Relaxed structures from a DFT study of an O vacancy holding one H in amorphous In-Ga oxide (In:Ga = 1:5)

They can include metastable forms and reference structures, such as a clean host or a free molecule. Learned potentials proposed many of the starting structures, and made any amorphous part.

A periodic cell (Ga60HIn12O107, charge +1), relaxed in HSE06:
180
Lattice="13.1346 0 0 0 13.1346 0 0 0 13.1346" pbc="T T T"
O 9.423 1.809 0.106
O 6.624 9.629 0.157
Ga 0.55 6.491 0.416
Ga 2.083 9.375 0.524
O 1.018 12.654 0.451
Ga 10.454 7.546 0.713
O 9.355 9.06 0.751
O 11.671 10.923 0.83
O 7.646 4.602 0.913
O 8.699 11.571 1.036
Ga 3.172 2.153 1.153
Ga 0.076 3.362 1.152
O 4.57 7.33 1.159
O 1.794 7.672 1.219
O 6.915 0.733 1.356
In 6.397 2.96 1.564
O 0.163 5.159 1.612
O 3.505 0.379 1.707
Ga 10.08 2.183 1.739
In 5.433 9.135 1.807
Ga 5.227 12.826 1.817
O 1.532 2.479 1.938
Ga 2.022 12.428 1.936
O 4.368 3.24 1.974
O 9.961 6.304 2.009
O 2.081 10.542 2.025
O 11.776 2.724 2.064
O 11.637 8.202 2.217
Ga 8.629 5.136 2.348
Ga 8.58 10.12 2.26
Ga 8.26 12.874 2.257
O 5.274 11.088 2.45
Ga 3.215 7.154 2.515
Ga 11.728 10.02 2.468
O 9.413 3.563 2.838
O 7.351 8.816 2.768
O 9.638 0.766 2.855
O 2.675 5.45 2.958
O 10.136 10.445 3.284
O 4.275 8.443 3.439
O 1.45 0.053 3.509
Ga 10.823 7.148 3.48
O 7.784 11.585 3.516
O 5.543 0.212 3.626
O 6.695 3.074 3.632
Ga 3.861 4.137 3.556
Ga 1.695 9.701 3.597
H 12.087 12.83 3.577
Ga 1.408 1.957 3.728
In 0.711 5.463 3.659
O 7.733 5.878 3.768
O 12.999 10.07 3.809
O 1.772 7.884 3.925
In 11.079 3.786 4.044
O 11.806 5.754 4.12
Ga 6.038 11.601 4.138
Ga 7.835 7.712 4.185
Ga 10.835 0.259 4.286
O 0.186 3.401 4.262
O 2.956 2.738 4.407
O 9.606 8.071 4.448
O 4.961 5.199 4.467
Ga 6.638 4.645 4.655
In 6.223 1.523 5.083
O 11.196 1.917 5.137
Ga 9.932 10.375 5.127
O 2.013 10.67 5.109
Ga 4.921 8.652 5.165
O 5.019 10.521 5.31
Ga 1.616 12.527 5.271
O 6.626 8.019 5.518
O 10.065 12.238 5.489
O 1.107 1.315 5.668
O 8.192 1.367 5.734
O 1.13 5.886 5.653
Ga 0.099 10.059 5.747
Ga 12.829 2.436 5.839
O 9.867 4.343 5.849
Ga 2.001 7.509 5.763
O 3.266 0.005 5.987
O 11.414 9.575 6.017
O 6.271 12.614 6.027
Ga 3.142 1.969 6.127
O 3.752 7.716 6.214
O 0.07 11.889 6.216
O 8.494 10.253 6.279
O 4.887 2.459 6.367
Ga 8.747 2.965 6.391
O 7.215 4.142 6.36
Ga 4.594 11.947 6.482
In 8.3 12.427 6.588
O 0.991 8.691 6.787
Ga 13.046 5.529 6.993
O 11.571 6.598 7.02
O 9.156 7.339 6.964
O 12.473 3.661 7.131
Ga 9.913 5.667 7.137
Ga 10.76 8.272 7.092
O 3.828 5.181 7.42
In 7.569 8.65 7.421
O 2.244 2.809 7.59
In 5.589 4.04 7.767
Ga 4.341 7.012 7.918
O 9.54 2.387 7.984
O 5.528 8.603 8.045
Ga 0.044 11.97 8.019
O 4.407 11.415 8.217
O 6.663 2.03 8.324
Ga 2.402 4.56 8.337
O 0.942 5.637 8.401
O 0.031 10.211 8.621
O 1.477 12.877 8.567
O 8.464 12.867 8.638
O 5.793 6.017 8.689
Ga 1.45 8.873 8.734
O 10.36 9.23 8.684
In 11.298 3.187 8.797
O 10.083 4.963 8.838
O 3.704 0.764 8.874
Ga 2.046 1.525 8.889
O 2.82 7.513 8.875
O 7.359 10.418 8.86
O 11.565 12.227 8.87
Ga 8.268 1.529 8.994
Ga 5.546 10.158 8.975
Ga 5.23 1.602 9.378
O 8.078 7.509 9.368
Ga 2.987 12.013 9.369
Ga 11.535 10.41 9.466
O 2.546 10.148 9.7
O 4.929 3.373 9.786
Ga 8.246 11.577 9.985
Ga 6.76 6.514 10.122
Ga 9.528 8.287 10.099
O 1.009 2.159 10.201
O 2.376 4.675 10.198
O 0.672 7.933 10.2
O 12.271 4.324 10.275
O 11.004 1.783 10.413
Ga 2.017 6.557 10.444
Ga 10.868 5.473 10.474
Ga 11.228 13.112 10.469
O 10.968 7.263 10.59
O 5.084 10.239 10.741
O 8.303 1.801 10.804
O 5.52 0.62 10.863
O 9.878 11.949 10.908
O 7.128 4.9 11.025
Ga 0.814 4.005 11.072
Ga 3.448 9.393 11.142
O 2.674 12.608 11.103
O 11.558 9.912 11.224
O 8.741 9.459 11.289
Ga 5.509 3.913 11.457
O 3.314 7.565 11.465
Ga 12.56 8.368 11.456
Ga 9.789 2.534 11.62
O 7.364 11.947 11.558
O 12.633 12.702 11.556
O 9.867 4.391 11.733
O 6.27 7.427 11.701
Ga 4.069 0.287 11.931
In 1.109 0.95 11.942
O 1.011 5.768 11.953
Ga 5.947 10.949 12.22
In 7.132 0.811 12.265
O 4.525 5.026 12.428
Ga 8.289 5.176 12.409
O 3.08 1.739 12.522
Ga 4.649 6.789 12.533
Ga 7.763 8.395 12.5
O 0.707 9.718 12.506
O 0.364 2.907 12.564
O 8.904 6.895 12.644
O 6.115 2.615 12.675
In 9.915 10.74 12.65
Ga 13.043 11.365 12.802
O 12.108 7.357 12.95
O 3.644 9.859 12.916
O 5.147 12.4 13.064
